Relaxed structures: P2/c YTaO4(001) on R-3m CaCN2(01-12)

3 cells of YTaO4(001) on 4 of CaCN2(01-12), with [010] along [01-1-1]; the film is strained by −1.0% and −4.3% in the plane and +2.2% along its normal. The learned potential PET-MAD placed the film on the substrate, for up to three pairs of terminations. DFT then relaxed up to 6 Å on each side of the interface, with the rest of the substrate held and the rest of the film rigid, and the same atoms of each slab alone.

The interface (28 C, 28 Ca, 56 N, 84 O, 21 Ta and 21 Y atoms), relaxed in r2SCAN+rVV10:
238
Lattice="0 5.3789 0 -14.6676 0 0 0 0 51.84" pbc="T T F"
N -12.832 1.681 6.755
N -9.165 1.681 6.755
N -5.499 1.681 6.755
N -1.832 1.681 6.755
C -12.832 0.521 7.12
C -9.165 0.521 7.12
C -5.498 0.521 7.12
C -1.831 0.521 7.12
Ca -14.664 3.148 7.197
Ca -10.997 3.148 7.197
Ca -7.33 3.148 7.197
Ca -3.664 3.148 7.197
N -12.831 4.724 7.51
N -9.164 4.724 7.51
N -5.497 4.724 7.51
N -1.83 4.724 7.51
N -11.001 2.965 9.597
N -7.334 2.965 9.597
N -3.667 2.965 9.597
N 0 2.965 9.597
Ca -12.832 4.524 10.017
Ca -9.165 4.524 10.017
Ca -5.499 4.524 10.017
Ca -1.832 4.524 10.017
C -11.001 1.831 10.058
C -7.334 1.831 10.058
C -3.667 1.831 10.058
C 0 1.831 10.058
N -11 0.696 10.519
N -7.333 0.696 10.519
N -3.666 0.696 10.519
N 0.001 0.696 10.519
N -12.834 4.2 12.477
N -9.167 4.2 12.477
N -5.5 4.2 12.477
N -1.833 4.2 12.477
Ca -11.001 0.379 12.961
Ca -7.334 0.379 12.961
Ca -3.667 0.379 12.961
Ca 0 0.379 12.961
C -12.834 3.069 12.961
C -9.167 3.069 12.961
C -5.5 3.069 12.961
C -1.833 3.069 12.961
N -12.834 1.938 13.446
N -9.167 1.938 13.446
N -5.5 1.938 13.446
N -1.833 1.938 13.446
N -11.001 0.071 15.397
N -7.334 0.071 15.397
N -3.667 0.071 15.397
N 0 0.071 15.397
Ca -12.834 1.629 15.881
Ca -9.167 1.629 15.881
Ca -5.5 1.629 15.881
Ca -1.833 1.629 15.881
C -11.001 4.319 15.881
C -7.334 4.319 15.881
C -3.667 4.319 15.881
C 0 4.319 15.881
N -11.001 3.188 16.365
N -7.334 3.188 16.365
N -3.667 3.188 16.365
N 0 3.188 16.365
N -12.834 1.321 18.316
N -9.167 1.321 18.316
N -5.5 1.321 18.316
N -1.833 1.321 18.316
C -12.834 0.19 18.8
C -9.167 0.19 18.8
C -5.5 0.19 18.8
C -1.833 0.19 18.8
Ca -11.001 2.879 18.8
Ca -7.334 2.879 18.8
Ca -3.667 2.879 18.8
Ca 0 2.879 18.8
N -12.834 4.438 19.284
N -9.167 4.438 19.284
N -5.5 4.438 19.284
N -1.833 4.438 19.284
N -10.999 2.575 21.208
N -7.296 2.599 21.22
N -0.009 2.545 21.259
N -3.704 2.556 21.28
C -10.959 1.439 21.673
C -0.044 1.409 21.73
C -7.334 1.482 21.725
Ca -9.158 4.114 21.701
Ca -12.823 4.16 21.681
Ca -5.51 4.195 21.729
C -3.668 1.45 21.816
Ca -1.85 4.093 21.774
N -10.918 0.304 22.135
N -0.081 0.273 22.194
N -7.37 0.364 22.233
N -3.635 0.341 22.349
N -12.727 3.86 24.037
N -9.134 3.744 24.099
N -5.619 3.933 24.139
C -12.79 2.647 24.268
N -1.846 3.782 24.296
N -12.851 1.462 24.482
Ca -11.026 0.004 24.578
C -5.558 2.803 24.608
Ca -14.528 5.252 24.628
Ca -7.431 0.134 24.664
C -9.272 2.689 24.698
Ca -3.743 5.316 24.793
C -1.496 2.77 24.903
N -5.502 1.683 25.109
N -9.413 1.63 25.329
N -1.132 1.776 25.53
O -11.745 0.465 26.839
O -7.007 0.387 26.913
O -3.311 0.775 26.928
O -4.189 3.652 26.857
O -13.951 3.946 26.854
O -9.085 3.837 26.995
Y -5.343 1.874 27.591
Y -10.237 2.015 27.683
Y -0.581 2.199 27.764
Ta -12.771 4.825 27.972
Ta -7.917 4.689 28.102
Ta -3.32 4.702 28.079
O -1.653 3.919 28.462
O -6.567 3.484 28.646
O -11.533 3.56 28.615
O -14.095 0.563 28.918
O -9.228 0.474 29.025
O -4.391 0.419 29.259
O -1.937 1.021 29.376
O -6.86 0.748 29.488
O -11.728 0.826 29.451
O -4.091 3.131 29.529
O -13.988 3.15 29.572
O -9.053 3.102 29.59
Ta -12.976 1.818 30.488
Ta -8.083 1.756 30.519
Y -10.527 4.622 30.544
Y -0.741 4.707 30.497
Ta -3.191 1.801 30.553
Y -5.666 4.583 30.612
O -6.959 2.945 31.403
O -11.836 2.982 31.37
O -2.035 3.021 31.353
O -14.271 1.041 31.696
O -9.38 1.017 31.743
O -4.473 1.049 31.826
O -11.933 0.404 32.033
O -7.031 0.391 32.048
O -2.145 0.405 32.002
O -14.345 3.796 32.393
O -9.456 3.796 32.393
O -4.567 3.796 32.393
Y -10.79 2.13 33.232
Y -5.901 2.13 33.232
Y -1.011 2.13 33.232
Ta -13.233 5.021 33.232
Ta -8.344 5.021 33.232
Ta -3.454 5.021 33.232
O -12.12 3.796 34.07
O -7.231 3.796 34.07
O -2.342 3.796 34.07
O -14.534 0.368 34.501
O -9.645 0.368 34.501
O -4.755 0.368 34.501
O -12.219 1.02 34.653
O -7.33 1.02 34.653
O -2.441 1.02 34.653
O -14.632 2.973 35.078
O -9.743 2.973 35.078
O -4.853 2.973 35.078
Ta -13.524 1.746 35.917
Ta -8.634 1.746 35.917
Ta -3.745 1.746 35.917
Y -11.078 4.637 35.921
Y -6.189 4.637 35.921
Y -1.299 4.637 35.921
O -12.409 2.969 36.756
O -7.52 2.969 36.756
O -2.631 2.969 36.756
O -9.933 1.019 37.186
O -5.044 1.019 37.186
O -0.154 1.019 37.186
O -12.509 0.369 37.339
O -7.62 0.369 37.339
O -2.731 0.369 37.339
O -10.032 3.796 37.766
O -5.143 3.796 37.766
O -0.253 3.796 37.766
Y -11.365 2.13 38.605
Y -6.476 2.13 38.605
Y -1.587 2.13 38.605
Ta -13.809 5.021 38.605
Ta -8.919 5.021 38.605
Ta -4.03 5.021 38.605
O -12.696 3.796 39.443
O -7.807 3.796 39.443
O -2.917 3.796 39.443
O -10.225 0.418 39.803
O -5.335 0.418 39.803
O -0.446 0.418 39.803
O -12.774 1.005 40.091
O -7.885 1.005 40.091
O -2.996 1.005 40.091
O -10.299 3.031 40.441
O -5.41 3.031 40.441
O -0.52 3.031 40.441
Ta -14.081 1.82 41.284
Ta -9.191 1.82 41.284
Ta -4.302 1.82 41.284
Y -11.627 4.666 41.308
Y -6.737 4.666 41.308
Y -1.848 4.666 41.308
O -12.968 3.012 42.192
O -8.079 3.012 42.192
O -3.19 3.012 42.192
O -10.469 0.97 42.387
O -5.58 0.97 42.387
O -0.691 0.97 42.387
O -12.951 0.427 42.917
O -8.062 0.427 42.917
O -3.173 0.427 42.917
O -10.623 3.748 43.21
O -5.734 3.748 43.21
O -0.844 3.748 43.21
Y -11.781 2.09 43.99
Y -6.892 2.09 43.99
Y -2.003 2.09 43.99
Ta -14.228 4.856 44.012
Ta -9.338 4.856 44.012
Ta -4.449 4.856 44.012
O -13.175 3.669 44.941
O -8.286 3.669 44.941
O -3.397 3.669 44.941
O -10.228 0.717 45.044
O -5.339 0.717 45.044
O -0.45 0.717 45.044

The strained slab of P2/c YTaO4(001) alone (84 O, 21 Ta and 21 Y atoms), relaxed in r2SCAN+rVV10:
126
Lattice="0 5.3789 0 -14.6676 0 0 0 0 32" pbc="T T F"
O -11.932 0.729 6.895
O -7.042 0.729 6.894
O -2.154 0.729 6.894
O -13.857 3.699 6.995
O -8.968 3.699 6.995
O -4.079 3.699 6.995
Y -10.351 2.102 7.918
Y -5.462 2.102 7.918
Y -0.573 2.102 7.918
Ta -12.799 4.87 7.939
Ta -7.91 4.87 7.939
Ta -3.021 4.87 7.939
O -11.504 3.747 8.711
O -6.615 3.747 8.711
O -1.726 3.747 8.711
O -14.083 0.45 9.027
O -9.194 0.45 9.027
O -4.304 0.45 9.027
O -11.676 0.963 9.531
O -6.787 0.962 9.531
O -1.898 0.962 9.531
O -14.041 3.036 9.716
O -9.152 3.036 9.716
O -4.263 3.036 9.716
Ta -12.954 1.819 10.635
Ta -8.065 1.819 10.635
Ta -3.175 1.819 10.635
Y -10.512 4.67 10.615
Y -5.623 4.669 10.615
Y -0.734 4.67 10.615
O -11.841 3.032 11.475
O -6.952 3.032 11.475
O -2.063 3.032 11.475
O -14.262 1.016 11.83
O -9.373 1.016 11.83
O -4.484 1.016 11.83
O -11.917 0.424 12.112
O -7.028 0.423 12.112
O -2.139 0.424 12.112
O -14.336 3.801 12.473
O -9.447 3.801 12.473
O -4.558 3.801 12.473
Y -10.781 2.136 13.312
Y -5.891 2.136 13.312
Y -1.002 2.136 13.312
Ta -13.224 5.026 13.313
Ta -8.334 5.026 13.313
Ta -3.445 5.026 13.313
O -12.111 3.801 14.15
O -7.222 3.801 14.15
O -2.332 3.801 14.15
O -14.524 0.373 14.581
O -9.635 0.373 14.581
O -4.746 0.373 14.581
O -12.21 1.025 14.733
O -7.321 1.025 14.733
O -2.431 1.025 14.733
O -14.623 2.978 15.158
O -9.733 2.978 15.158
O -4.844 2.978 15.158
Ta -13.514 1.751 15.997
Ta -8.625 1.751 15.997
Ta -3.736 1.751 15.997
Y -11.068 4.642 16.001
Y -6.179 4.642 16.001
Y -1.29 4.642 16.001
O -12.4 2.975 16.836
O -7.51 2.975 16.836
O -2.621 2.975 16.836
O -9.924 1.025 17.266
O -5.034 1.025 17.266
O -0.145 1.025 17.266
O -12.5 0.374 17.419
O -7.61 0.374 17.419
O -2.721 0.374 17.419
O -10.023 3.801 17.846
O -5.133 3.801 17.846
O -0.244 3.801 17.846
Y -11.356 2.136 18.685
Y -6.467 2.136 18.685
Y -1.578 2.136 18.685
Ta -13.799 5.026 18.686
Ta -8.91 5.026 18.686
Ta -4.021 5.026 18.686
O -12.687 3.801 19.523
O -7.797 3.801 19.523
O -2.908 3.801 19.523
O -10.215 0.423 19.883
O -5.326 0.423 19.883
O -0.437 0.423 19.883
O -12.765 1.01 20.171
O -7.876 1.01 20.171
O -2.987 1.01 20.171
O -10.29 3.037 20.521
O -5.4 3.037 20.521
O -0.511 3.037 20.521
Ta -14.071 1.825 21.364
Ta -9.182 1.825 21.364
Ta -4.293 1.825 21.364
Y -11.617 4.671 21.388
Y -6.728 4.671 21.388
Y -1.839 4.671 21.388
O -12.959 3.017 22.273
O -8.07 3.017 22.273
O -3.18 3.017 22.273
O -10.46 0.975 22.467
O -5.571 0.975 22.467
O -0.681 0.975 22.467
O -12.942 0.433 22.997
O -8.053 0.433 22.997
O -3.163 0.433 22.997
O -10.613 3.753 23.29
O -5.724 3.753 23.29
O -0.835 3.753 23.29
Y -11.772 2.095 24.07
Y -6.883 2.095 24.07
Y -1.994 2.095 24.07
Ta -14.218 4.861 24.092
Ta -9.329 4.861 24.092
Ta -4.44 4.861 24.092
O -13.166 3.675 25.021
O -8.277 3.675 25.021
O -3.388 3.675 25.021
O -10.219 0.722 25.124
O -5.33 0.722 25.124
O -0.441 0.722 25.124
